Relaxed point defects in Tb5Ni2Sb (I4/mcm)

Each is one defect in a periodic cell, named by the atoms that it adds and removes. Nearby atoms may have rearranged, and its site needn't be the most stable one. Unless it was free, the lattice is the bulk crystal's, which may come from another functional.

One interstitial H atom (HNi4Sb2Tb10), relaxed in r2SCAN with the lattice free:
17
Lattice="-7.6447 0 0 -7.6447 -7.6447 0 19.1117 19.1117 6.6862" pbc="T T T"
Ni -10.458 -6.645 0.01
Ni -4.819 -1.007 0.01
Tb -2.621 -1.198 1.826
Tb -5.011 1.191 1.826
Tb -1.181 2.631 1.798
Tb 1.193 5.006 1.798
Sb -3.816 3.819 3.342
Sb 0.006 7.641 3.342
H 3.828 7.641 3.342
Tb 2.634 6.446 4.859
Tb 5.023 8.836 4.859
Tb 8.838 10.276 4.886
Tb 6.463 12.651 4.886
Ni 12.476 14.282 6.675
Tb 7.651 15.286 6.685
Ni 10.47 16.289 6.675
Tb 11.473 19.108 6.685
